Relaxed crystal structures

CsTa3S6 (P-62m), relaxed in r2SCAN+rVV10:
{"group": "P-62m", "cell": {"a": 5.788, "c": 8.767}, "sites": [["Cs", "1b", 0, 0, 0.5], ["Ta", "3f", 0.3284, 0, 0], ["S", "6i", 0.6622, 0, 0.1762]]}

PbTaS3 (Pma2), relaxed in r2SCAN+rVV10:
{"group": "Pma2", "cell": {"a": 6.428, "b": 12.087, "c": 5.809}, "sites": [["Ta", "2c", 0.25, -0.0004, 0], ["Ta", "2a", 0, 0, 0.5007], ["S", "2c", 0.25, 0.1289, 0.3312], ["S", "2c", 0.25, 0.8707, 0.3312], ["S", "4d", 0, 0.1303, 0.8314], ["Pb", "2c", 0.25, 0.3805, 0.0755], ["Pb", "2c", 0.25, 0.6184, 0.5815], ["S", "2c", 0.25, 0.6027, 0.0798], ["S", "2c", 0.25, 0.3971, 0.577]]}

Pb3TaS2 (P-6m2), relaxed in r2SCAN+rVV10:
{"group": "P-6m2", "cell": {"a": 3.362, "c": 14.966}, "sites": [["Ta", "1c", "1/3", "2/3", 0], ["S", "2g", 0, 0, 0.1027], ["Pb", "2g", 0, 0, 0.2962], ["Pb", "1f", "2/3", "1/3", 0.5]]}

TaPb7S2 (P-3m1), relaxed in r2SCAN+rVV10:
{"group": "P-3m1", "cell": {"a": 3.411, "c": 53.064}, "sites": [["Pb", "1a", 0, 0, 0], ["S", "2c", 0, 0, 0.0552], ["Ta", "2d", "1/3", "2/3", 0.0839], ["S", "2c", 0, 0, 0.1124], ["Pb", "2c", 0, 0, 0.1668], ["Pb", "2d", "2/3", "1/3", 0.2243], ["Pb", "2d", "1/3", "2/3", 0.2782], ["Pb", "2c", 0, 0, 0.3339], ["Pb", "2d", "2/3", "1/3", 0.3892], ["Pb", "2d", "1/3", "2/3", 0.4448], ["Pb", "1b", 0, 0, 0.5]]}

PbTa2S2 (P-3m1), relaxed in r2SCAN+rVV10:
{"group": "P-3m1", "cell": {"a": 3.255, "c": 11.359}, "sites": [["Pb", "1b", 0, 0, 0.5], ["Ta", "2d", "1/3", "2/3", 0.1019], ["S", "2c", 0, 0, 0.2387]]}

PbTa2S3 (P-6m2), relaxed in r2SCAN+rVV10:
{"group": "P-6m2", "cell": {"a": 3.32, "c": 12.261}, "sites": [["S", "1a", 0, 0, 0], ["Ta", "2h", "1/3", "2/3", 0.133], ["S", "2g", 0, 0, 0.2585], ["Pb", "1b", 0, 0, 0.5]]}

PbTa2S3 (P-3m1), relaxed in r2SCAN+rVV10:
{"group": "P-3m1", "cell": {"a": 3.295, "c": 12.472}, "sites": [["S", "1a", 0, 0, 0], ["Ta", "2d", "1/3", "2/3", 0.1392], ["S", "2c", 0, 0, 0.2618], ["Pb", "1b", 0, 0, 0.5]]}

Ta2Pb15S3 (P-6m2), relaxed in r2SCAN+rVV10:
{"group": "P-6m2", "cell": {"a": 3.409, "c": 53.569}, "sites": [["S", "1a", 0, 0, 0], ["Ta", "2h", "1/3", "2/3", 0.0301], ["S", "2g", 0, 0, 0.0583], ["Pb", "2g", 0, 0, 0.1171], ["Pb", "2i", "2/3", "1/3", 0.1711], ["Pb", "2h", "1/3", "2/3", 0.2256], ["Pb", "2g", 0, 0, 0.2803], ["Pb", "2i", "2/3", "1/3", 0.3357], ["Pb", "2h", "1/3", "2/3", 0.3904], ["Pb", "2g", 0, 0, 0.4448], ["Pb", "1f", "2/3", "1/3", 0.5]]}

PbTa2S2 (P-6m2), relaxed in r2SCAN+rVV10:
{"group": "P-6m2", "cell": {"a": 3.211, "c": 11.807}, "sites": [["Pb", "1b", 0, 0, 0.5], ["Ta", "2h", "1/3", "2/3", 0.1181], ["S", "2g", 0, 0, 0.2511]]}

PbTa2S3 (P-6m2), relaxed in r2SCAN:
{"group": "P-6m2", "cell": {"a": 3.334, "c": 12.321}, "sites": [["S", "1a", 0, 0, 0], ["Ta", "2h", "1/3", "2/3", 0.1324], ["S", "2g", 0, 0, 0.2571], ["Pb", "1b", 0, 0, 0.5]]}
